Relaxed structures: Ti2SiSb3

In Ti2SiSb3, every Ti atom was replaced by V, Zr or Nb. Each began in the structure of Ti2SiSb3, and the atoms and the lattice relaxed within its symmetry.

Ti2SiSb3 (P-4m2), relaxed in r2SCAN-L (VASP):
{"group": "P-4m2", "cell": {"a": 3.809, "c": 8.258}, "sites": [["Sb", "1b", 0.5, 0.5, 0], ["Sb", "2g", 0, 0.5, 0.6157], ["Si", "1a", 0, 0, 0], ["Ti", "2g", 0, 0.5, 0.2514]]}

Ti2SiSb3 (P-4m2), relaxed in MS2 (VASP):
{"group": "P-4m2", "cell": {"a": 3.771, "c": 8.173}, "sites": [["Sb", "1b", 0.5, 0.5, 0], ["Sb", "2g", 0, 0.5, 0.6142], ["Si", "1a", 0, 0, 0], ["Ti", "2g", 0, 0.5, 0.2507]]}

V2SiSb3 (P-4m2), relaxed in PBEsol (our DFT code):
{"group": "P-4m2", "cell": {"a": 3.742, "c": 7.744}, "sites": [["Sb", "1b", 0.5, 0.5, 0], ["Sb", "2g", 0, 0.5, 0.6177], ["Si", "1a", 0, 0, 0], ["V", "2g", 0, 0.5, 0.2468]]}

V2SiSb3 (P-4m2), relaxed in r2SCAN-L (VASP):
{"group": "P-4m2", "cell": {"a": 3.787, "c": 7.815}, "sites": [["Sb", "1b", 0.5, 0.5, 0], ["Sb", "2g", 0, 0.5, 0.6168], ["Si", "1a", 0, 0, 0], ["V", "2g", 0, 0.5, 0.2468]]}

V2SiSb3 (P-4m2), relaxed in MS2 (VASP):
{"group": "P-4m2", "cell": {"a": 3.744, "c": 7.738}, "sites": [["Sb", "1b", 0.5, 0.5, 0], ["Sb", "2g", 0, 0.5, 0.6171], ["Si", "1a", 0, 0, 0], ["V", "2g", 0, 0.5, 0.2483]]}

Zr2SiSb3 (P-4m2), relaxed in PBEsol (our DFT code):
{"group": "P-4m2", "cell": {"a": 3.873, "c": 8.599}, "sites": [["Sb", "1b", 0.5, 0.5, 0], ["Sb", "2g", 0, 0.5, 0.6128], ["Si", "1a", 0, 0, 0], ["Zr", "2g", 0, 0.5, 0.2539]]}

Zr2SiSb3 (P-4m2), relaxed in r2SCAN-L (VASP):
{"group": "P-4m2", "cell": {"a": 3.921, "c": 8.695}, "sites": [["Sb", "1b", 0.5, 0.5, 0], ["Sb", "2g", 0, 0.5, 0.6145], ["Si", "1a", 0, 0, 0], ["Zr", "2g", 0, 0.5, 0.2545]]}

Zr2SiSb3 (P-4m2), relaxed in MS2 (VASP):
{"group": "P-4m2", "cell": {"a": 3.878, "c": 8.63}, "sites": [["Sb", "1b", 0.5, 0.5, 0], ["Sb", "2g", 0, 0.5, 0.6113], ["Si", "1a", 0, 0, 0], ["Zr", "2g", 0, 0.5, 0.2536]]}

Nb2SiSb3 (P-4m2), relaxed in PBEsol (our DFT code):
{"group": "P-4m2", "cell": {"a": 3.821, "c": 8.15}, "sites": [["Nb", "2g", 0, 0.5, 0.2487], ["Sb", "1b", 0.5, 0.5, 0], ["Sb", "2g", 0, 0.5, 0.6153], ["Si", "1a", 0, 0, 0]]}

Nb2SiSb3 (P-4m2), relaxed in r2SCAN-L (VASP):
{"group": "P-4m2", "cell": {"a": 3.87, "c": 8.207}, "sites": [["Nb", "2g", 0, 0.5, 0.2487], ["Sb", "1b", 0.5, 0.5, 0], ["Sb", "2g", 0, 0.5, 0.6155], ["Si", "1a", 0, 0, 0]]}

Nb2SiSb3 (P-4m2), relaxed in MS2 (VASP):
{"group": "P-4m2", "cell": {"a": 3.828, "c": 8.167}, "sites": [["Nb", "2g", 0, 0.5, 0.2488], ["Sb", "1b", 0.5, 0.5, 0], ["Sb", "2g", 0, 0.5, 0.6143], ["Si", "1a", 0, 0, 0]]}

V2SiSb3 (P-4m2), held on the lattice of Ti2SiSb3, relaxed in r2SCAN (our DFT code):
{"group": "P-4m2", "cell": {"a": 3.799, "c": 8.252}, "sites": [["Sb", "1b", 0.5, 0.5, 0], ["Sb", "2g", 0, 0.5, 0.6205], ["Si", "1a", 0, 0, 0], ["V", "2g", 0, 0.5, 0.241]]}

V2SiSb3 (P-4m2), held on the lattice of Ti2SiSb3, relaxed in PBEsol (our DFT code):
{"group": "P-4m2", "cell": {"a": 3.769, "c": 8.156}, "sites": [["Sb", "1b", 0.5, 0.5, 0], ["Sb", "2g", 0, 0.5, 0.6202], ["Si", "1a", 0, 0, 0], ["V", "2g", 0, 0.5, 0.2423]]}

V2SiSb3 (P-4m2), held on the lattice of Ti2SiSb3, relaxed in r2SCAN-L (VASP):
{"group": "P-4m2", "cell": {"a": 3.809, "c": 8.258}, "sites": [["Sb", "1b", 0.5, 0.5, 0], ["Sb", "2g", 0, 0.5, 0.6206], ["Si", "1a", 0, 0, 0], ["V", "2g", 0, 0.5, 0.2418]]}

V2SiSb3 (P-4m2), held on the lattice of Ti2SiSb3, relaxed in MS2 (VASP):
{"group": "P-4m2", "cell": {"a": 3.771, "c": 8.173}, "sites": [["Sb", "1b", 0.5, 0.5, 0], ["Sb", "2g", 0, 0.5, 0.6192], ["Si", "1a", 0, 0, 0], ["V", "2g", 0, 0.5, 0.2426]]}
